Relaxed point defects in Ag2HgSnSe2Te2 (P1)

Each is one defect in a periodic cell, named by the atoms that it adds and removes. Nearby atoms may have rearranged, and its site needn't be the most stable one. Unless it was free, the lattice is the bulk crystal's, which may come from another functional.

Se in place of one Ag atom (Ag11Hg6Se13Sn6Te12, charge +1), loosely relaxed in r2SCAN+rVV10:
48
Lattice="9.4104 3.1833 6.166 9.4532 3.0906 -6.1842 0.0133 12.5082 0.0946" pbc="T T T"
Se 11.073 4.639 -4.749
Te 8.024 7.801 -4.692
Te 7.954 13.985 -4.656
Se 11.067 11.047 -4.606
Ag 9.509 6.013 -3.199
Hg 6.386 3.101 -3.107
Hg 12.595 9.438 -3.074
Hg 12.598 15.466 -3.104
Ag 9.318 12.22 -3.036
Hg 6.398 9.196 -2.903
Se 14.892 6.442 -2.437
Se 7.959 4.668 -1.579
Te 10.907 7.772 -1.578
Se 14.132 10.956 -1.466
Te 10.926 13.896 -1.521
Te 4.663 13.974 -1.546
Te 4.601 7.639 -1.441
Se 7.789 10.93 -1.373
Se 13.788 16.936 -1.044
Sn 9.391 3.131 -0.082
Ag 6.651 6.354 -0.074
Sn 3.073 3.069 -0.034
Ag 0.176 6.476 -0.006
Sn 3.054 9.437 0.037
Sn 9.36 9.455 0.017
Sn 15.606 9.476 0.03
Ag 12.742 12.579 0.102
Ag 6.562 12.812 0.125
Sn 15.632 15.521 0.092
Ag 12.644 6.6 0.187
Te 4.825 4.781 1.425
Te 11.179 4.586 1.494
Te 4.892 10.954 1.488
Se 7.944 7.929 1.556
Se 14.238 8.012 1.634
Te 11.057 10.953 1.608
Se 14.287 13.999 1.658
Se 7.828 14.5 1.66
Hg 9.641 6.342 2.886
Hg 9.296 12.699 2.927
Ag 6.235 9.172 3.113
Ag 12.403 9.138 3.184
Ag 12.617 15.291 3.155
Te 7.619 4.682 4.468
Te 7.773 10.954 4.563
Se 10.956 14.049 4.695
Se 10.88 7.765 4.8
Ag 9.494 3.245 6.025

Se in place of one Hg atom (Ag12Hg5Se13Sn6Te12, charge +2), relaxed in r2SCAN+rVV10:
48
Lattice="9.4104 3.1833 6.166 9.4532 3.0906 -6.1842 0.0133 12.5082 0.0946" pbc="T T T"
Se 10.946 10.939 -4.81
Se 11.046 4.718 -4.586
Te 7.939 7.759 -4.591
Te 7.987 14.004 -4.555
Ag 9.518 12.22 -3.093
Hg 6.396 3.101 -3.022
Ag 9.345 5.96 -3.037
Hg 6.328 9.398 -2.998
Se 12.514 9.491 -3.013
Hg 12.641 15.559 -2.98
Te 11.006 7.739 -1.612
Te 4.57 7.757 -1.563
Te 4.608 1.534 -1.51
Se 7.879 10.968 -1.471
Te 10.864 14.019 -1.478
Se 7.766 4.754 -1.371
Se 14.236 10.938 -1.431
Se 14.137 17.168 -1.417
Ag 0.123 0.127 0.025
Sn 2.949 3.136 0.04
Sn 9.296 3.193 -0.001
Ag 12.754 6.324 0.001
Sn 3.027 9.453 -0.011
Sn 9.325 9.482 0.033
Ag 12.766 12.613 -0.008
Ag 6.288 6.414 0.113
Sn 15.653 9.352 0.079
Ag 6.451 12.583 0.058
Sn 15.627 15.695 0.068
Te 11.083 4.697 1.493
Se 7.97 7.882 1.511
Te 11.105 10.954 1.549
Se 14.2 7.852 1.552
Te 4.793 10.889 1.566
Se 7.862 14.185 1.587
Se 14.199 14.159 1.555
Te 4.669 4.743 1.712
Ag 6.248 2.907 3.099
Hg 9.497 6.281 3.13
Ag 6.314 9.15 3.09
Ag 12.539 9.149 3.066
Hg 9.478 12.608 3.128
Ag 12.601 15.448 3.148
Te 7.749 4.682 4.607
Te 7.723 10.979 4.607
Se 10.978 7.874 4.706
Se 10.954 14.185 4.743
Ag 9.412 9.444 6.095

Te in place of one Ag atom (Ag11Hg6Se12Sn6Te13, charge +3), loosely relaxed in r2SCAN+rVV10:
48
Lattice="9.4104 3.1833 6.166 9.4532 3.0906 -6.1842 0.0133 12.5082 0.0946" pbc="T T T"
Se 11.018 4.722 -4.742
Te 7.922 7.776 -4.692
Se 11.072 10.948 -4.585
Te 7.995 14.03 -4.552
Ag 9.404 6.022 -3.195
Hg 12.481 15.496 -3.195
Hg 6.356 3.137 -3.075
Ag 9.44 12.231 -3.02
Hg 6.378 9.221 -2.854
Hg 12.556 9.419 -2.914
Te 10.844 7.727 -1.561
Se 7.843 4.761 -1.536
Te 4.513 7.627 -1.491
Se 14.12 10.999 -1.478
Te 4.626 13.998 -1.54
Te 10.908 13.992 -1.473
Se 7.814 10.952 -1.421
Se 13.909 17.056 -1.233
Sn 3.021 3.108 -0.068
Sn 9.359 3.276 -0.117
Ag 6.545 6.492 -0.05
Ag 0.076 6.457 0.04
Sn 9.361 9.494 0.018
Ag 12.595 6.413 0.08
Sn 3.046 9.394 0.11
Sn 15.474 9.466 0.072
Ag 12.758 12.648 0.067
Ag 6.461 12.706 0.057
Sn 15.635 15.626 0.196
Te 4.804 4.826 1.435
Te 4.862 10.941 1.535
Se 8.068 14.145 1.522
Te 11.176 4.527 1.565
Se 14.141 7.886 1.561
Se 7.954 7.969 1.553
Te 11.085 11.018 1.565
Se 14.268 14.042 1.659
Hg 9.748 6.481 2.813
Ag 12.38 9.111 3.057
Ag 6.244 9.162 3.088
Te 6.12 2.842 3.17
Ag 12.638 15.244 3.226
Hg 9.554 12.48 3.361
Te 7.712 4.836 4.484
Te 7.654 10.959 4.645
Se 10.876 7.868 4.793
Se 10.975 14.132 4.849
Ag 9.393 3.327 6.082

Te in place of one Ag atom (Ag11Hg6Se12Sn6Te13, charge +1), loosely relaxed in r2SCAN+rVV10:
48
Lattice="9.4104 3.1833 6.166 9.4532 3.0906 -6.1842 0.0133 12.5082 0.0946" pbc="T T T"
Te 7.923 14.033 -4.917
Te 7.917 7.756 -4.635
Se 11.463 5.025 -4.467
Se 11.077 10.926 -4.545
Ag 9.255 12.311 -3.288
Hg 6.473 2.992 -3.192
Ag 9.386 6 -3.124
Hg 12.651 9.328 -2.98
Hg 6.346 9.322 -2.923
Hg 12.727 15.264 -2.762
Te 4.589 1.556 -1.669
Se 7.825 4.652 -1.544
Te 4.574 7.696 -1.507
Te 10.843 7.776 -1.538
Se 7.839 11.003 -1.479
Te 10.717 13.914 -1.51
Se 14.055 11.011 -1.42
Se 14.037 17.098 -1.362
Te 0.594 0.757 -0.139
Ag 6.55 6.417 -0.051
Sn 9.276 3.18 -0.011
Sn 3.306 3.378 -0.024
Ag 12.626 6.33 0
Sn 9.314 9.505 0.015
Ag 6.417 12.692 -0.027
Ag 0.068 6.429 0.072
Sn 3.018 9.333 0.112
Sn 15.467 9.484 0.085
Ag 12.566 12.631 0.083
Sn 15.483 15.551 0.145
Se 14.166 7.824 1.527
Se 7.944 7.942 1.531
Te 4.808 10.932 1.504
Te 11.084 4.59 1.552
Te 5.015 4.815 1.63
Te 11.051 10.913 1.645
Se 7.846 14.174 1.592
Se 14.102 14.025 1.658
Hg 9.638 6.432 3.024
Ag 6.182 9.106 3.058
Ag 12.547 9.088 3.094
Hg 9.281 12.474 3.132
Ag 6.201 2.801 3.191
Ag 12.5 15.305 3.242
Te 7.629 4.869 4.525
Te 7.614 10.869 4.665
Se 10.975 7.923 4.822
Se 10.9 13.991 4.806

Te in place of one Hg atom (Ag12Hg5Se12Sn6Te13, charge +2), loosely relaxed in r2SCAN+rVV10:
48
Lattice="9.4104 3.1833 6.166 9.4532 3.0906 -6.1842 0.0133 12.5082 0.0946" pbc="T T T"
Se 10.793 10.932 -5.014
Se 11.05 4.729 -4.575
Te 7.987 14.004 -4.559
Te 8.003 7.745 -4.491
Ag 9.558 12.218 -3.101
Hg 6.396 3.054 -2.991
Ag 9.384 5.912 -2.969
Hg 6.302 9.418 -3.005
Te 12.443 9.864 -3.009
Hg 12.647 15.577 -2.987
Te 4.584 7.746 -1.555
Te 10.994 7.796 -1.572
Se 7.914 10.964 -1.482
Te 10.884 14.01 -1.479
Se 7.755 4.724 -1.366
Te 4.638 14.022 -1.358
Se 14.141 17.171 -1.426
Se 14.343 10.927 -1.274
Sn 2.992 9.475 -0.089
Ag 0.156 0.099 0.045
Sn 9.293 3.172 -0.003
Ag 12.797 6.353 -0.039
Ag 12.749 12.623 0.035
Sn 2.953 3.143 0.054
Ag 6.272 6.381 0.133
Sn 9.294 9.469 0.081
Ag 6.452 12.5 0.094
Sn 15.637 15.691 0.056
Sn 15.773 9.299 0.189
Te 11.083 4.725 1.442
Se 7.96 7.835 1.524
Se 14.229 7.82 1.577
Te 4.742 10.83 1.568
Te 11.093 10.943 1.567
Se 7.844 14.177 1.583
Se 14.206 14.173 1.566
Te 4.631 4.777 1.725
Ag 12.58 9.163 3.044
Ag 6.231 2.927 3.078
Ag 6.284 9.125 3.073
Hg 9.475 12.647 3.119
Ag 12.623 15.548 3.097
Hg 9.508 6.227 3.151
Te 7.679 10.999 4.534
Te 7.765 4.641 4.625
Se 11.013 7.86 4.668
Se 10.974 14.248 4.668
Ag 9.271 9.29 5.946

Te in place of one Hg atom (Ag12Hg5Se12Sn6Te13, charge +1, atomic moments summing to 0.7 μB), loosely relaxed in r2SCAN+rVV10:
48
Lattice="9.4104 3.1833 6.166 9.4532 3.0906 -6.1842 0.0133 12.5082 0.0946" pbc="T T T"
Se 10.774 11.013 -5.001
Se 11.077 4.682 -4.679
Te 7.999 13.993 -4.555
Te 8.025 7.699 -4.528
Hg 6.417 3.054 -2.99
Ag 9.498 5.894 -3.02
Hg 6.363 9.361 -3.015
Ag 9.499 12.19 -3.031
Hg 12.661 15.637 -3.005
Te 12.255 10.196 -2.703
Te 4.597 7.741 -1.568
Te 10.98 7.871 -1.595
Te 10.905 14.03 -1.508
Se 7.819 4.739 -1.415
Se 7.859 10.939 -1.428
Te 4.639 13.997 -1.436
Se 14.19 17.191 -1.442
Se 14.363 11.063 -1.155
Ag 12.784 6.377 -0.079
Sn 3 9.452 -0.077
Ag 0.121 0.075 -0.013
Sn 3.053 3.154 0.038
Sn 9.304 3.164 -0.022
Ag 6.247 6.268 0.119
Sn 15.752 9.295 0.133
Sn 9.255 9.42 0.102
Ag 6.414 12.551 0.106
Sn 15.648 15.694 0.06
Ag 12.675 12.702 0.157
Te 11.086 4.738 1.403
Se 7.899 7.79 1.532
Se 14.245 7.809 1.557
Te 4.741 10.832 1.582
Te 11.076 10.901 1.571
Se 7.903 14.144 1.579
Se 14.257 14.191 1.611
Te 4.559 4.774 1.708
Ag 6.193 2.945 2.932
Hg 9.483 6.206 3.141
Ag 6.286 9.113 3.084
Ag 12.593 9.132 3.051
Ag 12.579 15.529 3.067
Hg 9.486 12.573 3.156
Te 7.725 4.604 4.58
Se 11.021 7.795 4.637
Te 7.7 10.956 4.593
Se 10.979 14.212 4.662
Ag 9.389 9.287 6

Ag in place of one Se atom (Ag13Hg6Se11Sn6Te12, charge +1), loosely relaxed in r2SCAN+rVV10:
48
Lattice="9.4104 3.1833 6.166 9.4532 3.0906 -6.1842 0.0133 12.5082 0.0946" pbc="T T T"
Se 11.083 4.717 -4.691
Te 7.983 7.658 -4.677
Se 10.968 11.174 -4.625
Te 7.972 13.955 -4.618
Hg 12.556 9.428 -3.596
Ag 9.476 5.98 -3.081
Hg 6.46 3.11 -3.024
Hg 6.52 9.184 -2.943
Ag 9.261 12.235 -2.918
Hg 12.559 15.758 -2.869
Te 4.489 7.734 -1.633
Te 10.951 7.959 -1.622
Te 4.652 13.989 -1.539
Te 10.861 14.005 -1.494
Se 7.916 4.705 -1.432
Se 14.108 4.751 -1.429
Se 7.717 10.922 -1.323
Ag 12.7 10.097 -0.709
Ag 6.293 6.373 -0.074
Sn 15.335 9.741 -0.133
Ag 0.101 0.101 -0.013
Sn 3.077 3.121 -0.028
Ag 12.728 6.584 0.037
Sn 3.067 9.475 -0.014
Sn 15.595 15.65 0.036
Sn 9.351 3.171 0.058
Ag 0.193 6.288 0.133
Sn 9.204 9.373 0.074
Ag 6.275 12.591 0.179
Ag 12.435 12.781 0.392
Te 4.883 4.571 1.545
Te 11.138 4.738 1.486
Se 7.945 7.674 1.516
Se 14.421 7.884 1.517
Se 14.351 14.007 1.563
Se 7.896 14.116 1.592
Te 11.005 10.784 1.668
Te 4.673 10.934 1.714
Ag 6.558 9.385 2.815
Ag 12.638 8.893 3.019
Ag 12.655 15.384 2.959
Ag 6.393 2.883 3.214
Hg 9.5 6.061 3.301
Hg 9.425 12.691 3.284
Se 10.991 7.839 4.726
Te 7.811 10.891 4.7
Se 11.042 14.242 4.715
Te 7.609 4.773 4.79

Ag in place of one Se atom (Ag13Hg6Se11Sn6Te12, charge -1), relaxed in r2SCAN+rVV10:
48
Lattice="9.4104 3.1833 6.166 9.4532 3.0906 -6.1842 0.0133 12.5082 0.0946" pbc="T T T"
Ag 9.663 5.224 -5.358
Te 8.01 7.673 -4.631
Se 11.108 10.899 -4.619
Te 7.992 13.819 -4.472
Hg 11.277 4.325 -3.239
Hg 12.839 9.34 -3.188
Hg 6.348 3.032 -3.052
Hg 6.484 9.509 -2.888
Ag 9.737 12.25 -2.832
Ag 9.174 6.125 -2.688
Se 14.296 10.951 -1.583
Se 14.18 16.945 -1.57
Te 10.981 7.839 -1.52
Te 11.131 14.202 -1.544
Te 4.8 7.808 -1.39
Te 4.704 13.98 -1.361
Se 7.758 4.504 -1.258
Se 7.921 11.073 -1.286
Ag 12.752 6.08 -0.199
Sn 2.712 2.991 -0.054
Ag 12.796 12.547 -0.099
Ag 0.283 6.19 -0.012
Sn 15.635 9.379 -0.045
Sn 15.631 15.62 0.034
Sn 9.381 9.437 0.072
Sn 3.125 9.431 0.18
Sn 9.33 15.42 0.169
Ag 6.349 6.19 0.281
Ag 6.234 12.365 0.409
Se 14.261 7.729 1.356
Te 11.057 4.578 1.509
Te 11.144 10.987 1.533
Se 14.276 14.012 1.534
Te 4.731 4.321 1.582
Se 7.896 7.949 1.569
Se 7.872 14.019 1.752
Te 4.252 11.211 1.96
Ag 6.178 9.502 2.818
Hg 9.856 6.658 2.936
Ag 12.986 9.399 2.879
Ag 12.784 15.496 3.092
Hg 9.488 12.429 3.278
Ag 6.453 2.974 3.397
Se 11.312 8.137 4.499
Te 8.065 4.89 4.586
Te 7.778 10.795 4.733
Se 11.168 14.04 4.655
Ag 9.233 15.203 5.885

Ag in place of one Se atom (Ag13Hg6Se11Sn6Te12, charge -3), loosely relaxed in r2SCAN+rVV10:
48
Lattice="9.4104 3.1833 6.166 9.4532 3.0906 -6.1842 0.0133 12.5082 0.0946" pbc="T T T"
Ag 9.673 9.385 -5.926
Se 10.918 4.601 -4.825
Te 7.807 13.625 -4.802
Te 8.036 7.652 -4.456
Se 11.224 10.939 -4.528
Hg 6.631 2.921 -3.178
Hg 14.101 10.682 -3.059
Ag 9.338 12.036 -3.143
Ag 9.691 6.005 -2.931
Hg 6.348 9.097 -2.759
Hg 12.574 16.049 -2.811
Te 11.093 8.218 -1.854
Se 14.074 5.211 -1.694
Te 10.874 14.043 -1.665
Te 4.668 13.969 -1.557
Se 7.919 4.636 -1.481
Te 4.481 7.604 -1.323
Se 7.803 10.905 -1.336
Ag 12.771 10.169 -0.664
Sn 15.092 15.448 -0.197
Ag 18.692 6.23 -0.05
Ag 12.589 6.701 -0.077
Sn 3.034 3.039 -0.022
Sn 9.393 3.127 -0.005
Sn 9.285 9.252 -0.034
Sn 2.946 9.454 0.088
Ag 6.356 12.58 0.132
Ag 6.221 5.951 0.152
Sn 15.324 9.677 0.194
Ag 12.35 12.86 0.309
Se 7.942 7.612 1.386
Te 11.109 4.754 1.466
Te 10.998 10.76 1.591
Se 7.977 14.113 1.586
Te 4.303 4.717 1.692
Se 14.326 7.734 1.679
Te 4.601 11.063 1.676
Se 14.236 13.701 1.781
Ag 6.648 9.52 2.623
Ag 6.321 3.163 2.728
Ag 12.659 15.389 2.932
Ag 12.588 8.984 3.115
Hg 9.409 6.071 3.331
Hg 9.445 12.555 3.366
Te 7.453 4.777 4.742
Se 10.923 7.771 4.74
Te 7.881 10.745 4.703
Se 11.008 14.229 4.712

Ag in place of one Te atom (Ag13Hg6Se12Sn6Te11, charge +1), loosely relaxed in r2SCAN+rVV10:
48
Lattice="9.4104 3.1833 6.166 9.4532 3.0906 -6.1842 0.0133 12.5082 0.0946" pbc="T T T"
Ag 9.509 9.457 -6.076
Te 7.917 7.618 -4.787
Se 11.038 4.751 -4.645
Se 11.029 11.02 -4.634
Te 7.9 14.086 -4.575
Hg 6.243 3.349 -3.221
Ag 9.336 5.99 -3.08
Hg 6.404 9.213 -3.114
Ag 9.352 12.257 -3.054
Hg 12.629 15.624 -2.953
Hg 12.467 9.646 -2.797
Te 4.676 1.562 -1.653
Te 10.811 7.756 -1.549
Se 7.783 10.92 -1.453
Te 10.826 14.045 -1.498
Se 7.737 4.76 -1.424
Se 14.063 4.761 -1.447
Te 4.713 7.69 -1.447
Se 14.035 11.109 -1.3
Sn 15.738 9.286 -0.421
Sn 3.082 3.083 0.008
Sn 9.207 3.186 -0.045
Sn 9.285 9.448 0.019
Ag 6.435 12.67 0.04
Sn 15.597 15.722 0.041
Ag 12.586 6.399 0.079
Sn 3.1 9.375 0.064
Ag 12.587 12.766 0.188
Ag 6.436 6.305 0.319
Ag 0.487 12.259 0.347
Se 14.197 8.028 1.332
Te 11.063 4.557 1.531
Te 11.084 10.875 1.581
Te 4.795 10.988 1.561
Se 7.942 14.128 1.637
Se 14.283 14.159 1.593
Te 4.585 4.757 1.74
Se 7.922 7.955 1.727
Ag 6.063 2.73 2.873
Hg 9.824 6.49 2.986
Ag 12.627 9.159 3.124
Ag 6.951 5.564 3.175
Ag 6.126 9.204 3.183
Hg 9.493 12.46 3.208
Ag 12.666 15.392 3.177
Te 7.694 10.948 4.671
Se 11.06 14.05 4.697
Se 11.025 7.907 4.817

Ag in place of one Te atom (Ag13Hg6Se12Sn6Te11, charge -1), loosely relaxed in r2SCAN+rVV10:
48
Lattice="9.4104 3.1833 6.166 9.4532 3.0906 -6.1842 0.0133 12.5082 0.0946" pbc="T T T"
Te 7.933 7.815 -4.834
Se 11.06 11.021 -4.739
Se 11.045 4.855 -4.616
Te 7.857 14.25 -4.571
Ag 9.349 6.236 -3.107
Hg 6.416 9.319 -3.11
Ag 9.535 12.433 -3.136
Hg 12.684 15.782 -3.124
Hg 6.061 3.362 -3.03
Hg 12.638 9.59 -2.977
Te 4.591 7.767 -1.601
Se 7.933 10.99 -1.578
Se 7.856 4.753 -1.524
Se 14.267 4.914 -1.474
Te 10.977 7.85 -1.54
Te 11.066 14.101 -1.526
Se 14.256 11.01 -1.436
Te 4.623 14.015 -1.421
Ag 16.44 6.622 -0.736
Sn 9.418 3.279 -0.105
Sn 15.644 9.18 -0.091
Sn 3.032 3.236 -0.011
Ag 6.522 6.562 -0.012
Sn 3.14 9.47 0.047
Sn 9.303 9.456 0.017
Ag 6.467 12.521 -0.006
Sn 15.667 15.724 0.047
Ag 12.828 6.556 0.145
Ag 0.334 12.591 0.1
Ag 12.808 12.612 0.072
Se 8.02 14.142 1.412
Te 4.767 4.838 1.495
Te 10.834 4.992 1.522
Te 11.087 10.969 1.543
Se 8.146 7.828 1.578
Se 14.223 14.272 1.579
Te 4.898 10.924 1.653
Se 13.979 8.256 1.8
Ag 6.305 2.956 2.767
Ag 12.498 15.748 2.896
Ag 6.449 9.05 3.063
Hg 9.551 12.666 3.152
Ag 12.083 9.206 3.464
Hg 8.837 4.405 3.618
Se 10.685 7.381 4.614
Te 7.786 11.024 4.605
Se 11.15 14.206 4.689
Ag 9.738 9.454 5.962

Ag in place of one Te atom (Ag13Hg6Se12Sn6Te11, charge -3), loosely relaxed in r2SCAN+rVV10:
48
Lattice="9.4104 3.1833 6.166 9.4532 3.0906 -6.1842 0.0133 12.5082 0.0946" pbc="T T T"
Ag 9.527 9.573 -5.982
Se 10.845 4.553 -4.72
Se 11.309 10.836 -4.531
Te 7.838 13.967 -4.474
Te 7.897 7.817 -4.423
Ag 9.493 12.062 -3.169
Hg 12.543 15.732 -3.018
Hg 6.198 3.112 -2.896
Ag 9.573 6.056 -2.893
Hg 6.292 9.591 -2.892
Te 11.551 7.867 -2.356
Se 14.109 4.815 -1.549
Te 4.627 7.748 -1.475
Te 10.782 14.067 -1.507
Te 4.452 1.507 -1.441
Se 7.754 4.819 -1.415
Se 13.923 10.672 -1.36
Se 7.826 11.103 -1.392
Sn 9.393 9.031 -0.489
Ag 12.511 6.575 -0.156
Sn 9.234 3.249 0.003
Ag 12.662 12.591 0.002
Sn 15.543 15.743 0.03
Sn 2.964 9.377 0.059
Ag 0.274 12.117 0.127
Sn 2.881 3.282 0.216
Ag 6.361 12.651 0.174
Ag 6.268 6.337 0.274
Sn 15.505 9.509 0.251
Te 10.953 10.801 1.301
Te 10.983 4.837 1.484
Se 14.099 14.19 1.5
Se 14.06 7.864 1.623
Te 4.72 10.901 1.646
Se 7.795 8.113 1.656
Se 7.79 14.33 1.683
Hg 4.358 4.938 1.916
Hg 9.338 12.326 2.889
Ag 6.441 6.201 3.046
Hg 9.385 6.511 3.09
Ag 12.396 9.294 3.116
Ag 12.496 15.55 3.105
Ag 6.371 3.285 3.272
Ag 6.004 9.064 3.371
Se 10.957 13.925 4.535
Te 7.661 10.929 4.69
Se 10.819 7.951 4.756
Te 7.888 4.777 5.055

Ag in place of one Sn atom (Ag13Hg6Se12Sn5Te12, charge -3), loosely relaxed in r2SCAN+rVV10:
48
Lattice="9.4104 3.1833 6.166 9.4532 3.0906 -6.1842 0.0133 12.5082 0.0946" pbc="T T T"
Se 10.984 4.76 -4.662
Te 7.967 13.988 -4.662
Te 7.977 7.74 -4.603
Se 11.117 10.945 -4.583
Hg 12.873 9.29 -3.097
Ag 9.431 12.248 -3.073
Hg 12.448 15.748 -3.109
Hg 6.306 2.841 -2.951
Ag 9.387 5.897 -3.034
Hg 6.367 9.365 -3
Te 10.887 7.81 -1.623
Te 4.516 1.506 -1.456
Se 7.768 4.628 -1.457
Se 14.063 4.703 -1.508
Te 4.584 7.764 -1.539
Te 10.86 14.026 -1.469
Se 7.845 10.971 -1.412
Se 14.153 10.963 -1.393
Ag 0.133 0.145 0.015
Ag 2.923 3.224 -0.024
Sn 9.285 3.185 0.03
Ag 0.128 6.383 0.013
Ag 12.615 6.387 0.007
Sn 9.341 9.422 0.009
Sn 15.633 9.401 0.026
Ag 12.7 12.653 0.04
Sn 15.545 15.701 0.041
Ag 6.353 6.314 0.07
Sn 3.03 9.411 0.083
Ag 6.381 12.617 0.067
Te 4.789 4.58 1.446
Se 14.271 7.821 1.512
Se 7.893 7.889 1.468
Te 11.089 10.948 1.542
Te 11.018 4.687 1.589
Te 4.753 10.917 1.65
Se 7.908 14.127 1.638
Se 14.197 14.141 1.576
Ag 12.604 9.123 3.005
Ag 6.232 2.958 3.096
Ag 6.285 9.119 3.105
Hg 9.533 6.512 3.225
Hg 9.498 12.539 3.188
Ag 12.616 15.459 3.188
Te 7.768 4.73 4.581
Se 10.974 8.041 4.67
Te 7.689 10.956 4.661
Se 10.977 14.13 4.777

Ag in place of one Sn atom (Ag13Hg6Se12Sn5Te12, charge -2, atomic moments summing to 0.7 μB), loosely relaxed in r2SCAN+rVV10:
48
Lattice="9.4104 3.1833 6.166 9.4532 3.0906 -6.1842 0.0133 12.5082 0.0946" pbc="T T T"
Se 10.966 4.746 -4.679
Te 7.962 13.988 -4.655
Te 7.977 7.738 -4.597
Se 11.108 10.938 -4.576
Hg 12.851 9.297 -3.079
Ag 9.425 12.249 -3.068
Hg 12.455 15.744 -3.096
Ag 9.394 5.893 -3.041
Hg 6.373 9.364 -2.995
Hg 6.313 2.851 -2.95
Te 10.888 7.798 -1.616
Te 4.509 1.512 -1.47
Se 7.776 4.633 -1.456
Se 14.073 4.7 -1.52
Te 4.589 7.754 -1.53
Te 10.868 14.019 -1.476
Se 7.847 10.969 -1.401
Se 14.152 10.972 -1.404
Ag 0.119 0.134 -0.003
Ag 2.946 3.22 0.011
Sn 9.296 3.186 0.024
Ag 0.134 6.363 0.021
Ag 12.635 6.386 0.005
Sn 9.351 9.417 0.009
Sn 15.625 9.41 0.028
Ag 12.703 12.656 0.04
Sn 15.554 15.688 0.044
Ag 6.365 6.325 0.061
Sn 3.018 9.399 0.085
Ag 6.37 12.624 0.05
Te 4.796 4.605 1.45
Se 14.267 7.832 1.524
Se 7.895 7.897 1.483
Te 11.027 4.692 1.582
Te 4.743 10.941 1.629
Te 11.087 10.955 1.556
Se 7.894 14.128 1.617
Se 14.199 14.138 1.584
Ag 12.583 9.134 3.006
Ag 6.246 2.954 3.089
Ag 6.27 9.146 3.092
Hg 9.527 6.505 3.212
Hg 9.48 12.547 3.195
Ag 12.604 15.462 3.177
Te 7.759 4.733 4.575
Se 10.995 8.013 4.69
Te 7.705 10.935 4.665
Se 10.979 14.125 4.771

Hg in place of one Se atom (Ag12Hg7Se11Sn6Te12, charge +2), relaxed in r2SCAN+rVV10:
48
Lattice="9.4104 3.1833 6.166 9.4532 3.0906 -6.1842 0.0133 12.5082 0.0946" pbc="T T T"
Ag 9.528 9.413 -6.091
Se 11.032 4.701 -4.668
Se 10.94 11.099 -4.65
Te 7.947 14.019 -4.625
Te 8.036 7.671 -4.543
Hg 12.33 9.255 -3.433
Hg 6.384 3.029 -2.974
Ag 9.52 5.941 -2.973
Ag 9.26 12.231 -3.004
Hg 12.57 15.709 -2.888
Hg 6.473 9.18 -2.847
Hg 13.826 11.338 -1.615
Te 4.525 7.693 -1.537
Te 10.931 7.813 -1.507
Te 4.565 13.938 -1.515
Te 10.806 13.995 -1.537
Se 7.833 4.673 -1.436
Se 14.1 4.709 -1.443
Se 7.768 10.95 -1.334
Ag 0.151 0.067 -0.022
Sn 3.029 3.12 0.002
Sn 9.279 3.139 0.045
Ag 6.402 6.395 0.018
Sn 3.018 9.432 -0.002
Ag 12.712 6.404 0.075
Sn 9.301 9.452 0.079
Sn 15.515 9.526 0.101
Ag 6.348 12.668 0.124
Sn 15.591 15.637 0.056
Ag 12.41 12.963 0.374
Te 4.821 4.629 1.533
Te 11.064 4.665 1.515
Se 7.98 7.802 1.564
Se 14.252 7.842 1.596
Te 11.16 10.838 1.602
Te 4.672 10.994 1.607
Se 14.361 14.027 1.624
Se 7.902 14.107 1.66
Ag 6.375 9.326 2.843
Ag 12.579 15.313 3.01
Ag 6.271 2.906 3.137
Ag 12.542 8.959 3.137
Hg 9.51 12.48 3.151
Hg 9.44 6.105 3.251
Te 7.723 10.867 4.66
Se 10.96 14.138 4.705
Te 7.624 4.677 4.771
Se 10.903 7.812 4.769

Hg in place of one Se atom (Ag12Hg7Se11Sn6Te12, charge -2), loosely relaxed in r2SCAN+rVV10:
48
Lattice="9.4104 3.1833 6.166 9.4532 3.0906 -6.1842 0.0133 12.5082 0.0946" pbc="T T T"
Ag 9.454 3.136 -6.107
Ag 9.524 9.34 -6.011
Se 11.001 4.607 -4.607
Te 7.955 7.469 -4.642
Se 11.259 10.744 -4.615
Te 8.005 13.827 -4.504
Hg 6.347 3.044 -3.081
Ag 9.563 11.954 -3.123
Hg 14.058 10.128 -2.981
Ag 9.718 6.147 -2.874
Hg 6.641 9.137 -2.942
Hg 12.575 15.524 -2.928
Te 11.248 8.198 -1.793
Te 4.474 13.873 -1.664
Se 7.806 4.761 -1.567
Te 4.559 7.75 -1.601
Se 7.9 10.887 -1.358
Te 10.723 13.968 -1.445
Se 14.079 17.136 -1.369
Hg 14.007 12.39 -1.135
Ag 12.485 6.39 -0.14
Ag 6.363 12.663 -0.079
Sn 3.024 2.967 0.005
Sn 9.121 3.18 -0.031
Ag 6.222 6.206 0.033
Sn 2.906 9.307 0.007
Sn 9.435 9.282 -0.031
Sn 15.126 9.547 -0.018
Sn 15.569 15.641 0.104
Ag 12.158 13.186 0.778
Se 7.971 7.736 1.441
Te 4.655 10.98 1.416
Te 10.952 4.647 1.453
Te 4.526 4.615 1.601
Se 14.119 7.646 1.555
Se 7.774 14.11 1.59
Te 11.077 10.803 1.663
Se 14.361 14.158 1.829
Ag 6.337 9.262 2.739
Ag 12.294 15.227 3.012
Ag 6.17 2.978 3.083
Hg 9.337 12.451 3.115
Ag 12.572 8.928 3.166
Hg 9.359 6.098 3.285
Te 7.661 10.806 4.705
Te 7.57 4.647 4.803
Se 10.902 7.727 4.766
Se 10.795 14.041 4.773
